Relaxed structures from a DFT study of the reaction H* + H* → H2(g) (recombinative desorption) at neighbouring atoms of two dimers in one row (Si-H and Si-H) on H-covered Si(001)-2×1, with one Sn atom in the nearest like top site that isn't bonded to the site

They can include metastable forms and reference structures, such as a clean host or a free molecule. Learned potentials proposed many of the starting structures, and made any amorphous part.

A slab (H48Si111Sn), relaxed in r2SCAN+rVV10 with the first 64 atoms held:
160
Lattice="15.3748 0 0 0 15.3748 0 0 0 25" pbc="T T F"
H 1.922 0.789 6
H 5.766 0.789 6
H 9.609 0.789 6
H 13.453 0.789 6
H 1.922 3.055 6
H 5.766 3.055 6
H 9.609 3.055 6
H 13.453 3.055 6
H 1.922 4.633 6
H 5.766 4.633 6
H 9.609 4.633 6
H 13.453 4.633 6
H 1.922 6.899 6
H 5.766 6.899 6
H 9.609 6.899 6
H 13.453 6.899 6
H 1.922 8.476 6
H 5.766 8.476 6
H 9.609 8.476 6
H 13.453 8.476 6
H 1.922 10.742 6
H 5.766 10.742 6
H 9.609 10.742 6
H 13.453 10.742 6
H 1.922 12.32 6
H 5.766 12.32 6
H 9.609 12.32 6
H 13.453 12.32 6
H 1.922 14.586 6
H 5.766 14.586 6
H 9.609 14.586 6
H 13.453 14.586 6
Si 1.922 1.922 6.968
Si 5.766 1.922 6.968
Si 9.609 1.922 6.968
Si 13.453 1.922 6.968
Si 1.922 5.766 6.968
Si 5.766 5.766 6.968
Si 9.609 5.766 6.968
Si 13.453 5.766 6.968
Si 1.922 9.609 6.968
Si 5.766 9.609 6.968
Si 9.609 9.609 6.968
Si 13.453 9.609 6.968
Si 1.922 13.453 6.968
Si 5.766 13.453 6.968
Si 9.609 13.453 6.968
Si 13.453 13.453 6.968
Si 0 1.922 8.327
Si 3.844 1.922 8.327
Si 7.687 1.922 8.327
Si 11.531 1.922 8.327
Si 0 5.766 8.327
Si 3.844 5.766 8.327
Si 7.687 5.766 8.327
Si 11.531 5.766 8.327
Si 0 9.609 8.327
Si 3.844 9.609 8.327
Si 7.687 9.609 8.327
Si 11.531 9.609 8.327
Si 0 13.453 8.327
Si 3.844 13.453 8.327
Si 7.687 13.453 8.327
Si 11.531 13.453 8.327
Si 7.659 0.001 9.687
Si 11.563 0 9.684
Si 15.344 -0.001 9.681
Si 3.878 3.844 9.687
Si 7.655 3.844 9.687
Si 11.556 3.844 9.691
Si 15.339 3.844 9.684
Si 3.874 7.689 9.68
Si 7.659 7.686 9.687
Si 11.563 7.687 9.684
Si 15.344 7.689 9.681
Si 3.875 11.531 9.682
Si 7.655 11.531 9.682
Si 11.568 11.531 9.68
Si 15.343 11.531 9.683
Si 3.874 15.373 9.68
Si 9.614 11.531 10.949
Si 1.922 -0.001 10.957
Si 9.614 0.009 10.969
Si 1.921 3.844 10.957
Si 9.601 3.844 10.976
Si 1.922 7.688 10.957
Si 9.614 7.678 10.969
Si 1.922 11.531 10.958
Si 5.769 3.844 11.133
Si 13.45 3.844 11.128
Si 5.761 7.694 11.117
Si 13.456 7.692 11.119
Si 5.763 11.531 11.121
Si 13.455 11.531 11.123
Si 5.761 15.368 11.117
Si 13.456 15.371 11.119
Si 1.919 1.921 12.272
Si 9.604 1.928 12.303
Si 1.919 5.766 12.272
Si 9.604 5.76 12.303
Si 1.922 9.609 12.273
Si 9.614 9.612 12.268
Si 9.614 13.45 12.268
Si 1.922 13.453 12.274
Si 5.752 1.907 12.52
Si 13.456 1.912 12.52
Si 5.752 5.78 12.52
Si 13.456 5.775 12.52
Si 5.764 9.613 12.524
Si 13.456 9.61 12.524
Si 5.763 13.449 12.524
Si 13.455 13.452 12.524
Si 7.767 1.833 13.766
Si 0.107 1.919 13.765
Si 3.729 1.919 13.766
Si 11.439 1.917 13.777
Si 0.107 5.768 13.765
Si 3.729 5.769 13.766
Si 11.439 5.771 13.777
Si 7.767 5.854 13.766
Si 0.11 9.61 13.766
Si 3.734 9.61 13.767
Si 7.799 9.636 13.756
Si 11.425 9.612 13.762
Si 7.799 13.426 13.756
Si 11.425 13.45 13.762
Si 0.11 13.452 13.766
Si 3.734 13.452 13.767
Si 0.716 -0.001 14.987
Si 0.715 3.844 14.982
Si 3.124 3.844 14.984
Si 11.003 3.844 15.048
Si 0.716 7.688 14.986
Si 3.123 7.689 14.987
Si 8.405 7.743 14.985
Si 10.814 7.697 14.989
Si 0.717 11.531 14.986
Si 3.125 11.531 14.987
Si 8.411 11.531 14.985
Si 10.818 11.531 14.986
Si 8.405 15.319 14.985
Si 3.123 15.373 14.988
Si 10.814 15.365 14.989
Sn 8.384 3.844 15.237
H 0.178 -0.001 16.38
H 3.66 0.001 16.381
H 0.18 3.844 16.377
H 3.659 3.844 16.378
H 11.688 3.844 16.374
H 0.179 7.688 16.379
H 3.66 7.688 16.381
H 7.866 7.735 16.378
H 11.345 7.708 16.384
H 0.181 11.53 16.38
H 3.661 11.531 16.38
H 7.868 11.53 16.375
H 11.356 11.531 16.378
H 7.866 15.327 16.378
H 11.346 15.355 16.384
H 7.75 3.844 16.832
